Relaxed crystal structures

As2TeSe2 (R-3m), relaxed in r2SCAN+rVV10:
{"group": "R-3m", "cell": {"a": 3.873, "c": 28.47}, "sites": [["As", "6c", 0, 0, 0.4009], ["Te", "3a", 0, 0, 0], ["Se", "6c", 0, 0, 0.2161]]}

As2TeS2 (R-3m), relaxed in r2SCAN+rVV10:
{"group": "R-3m", "cell": {"a": 3.766, "c": 27.916}, "sites": [["As", "6c", 0, 0, 0.404], ["Te", "3a", 0, 0, 0], ["S", "6c", 0, 0, 0.2167]]}
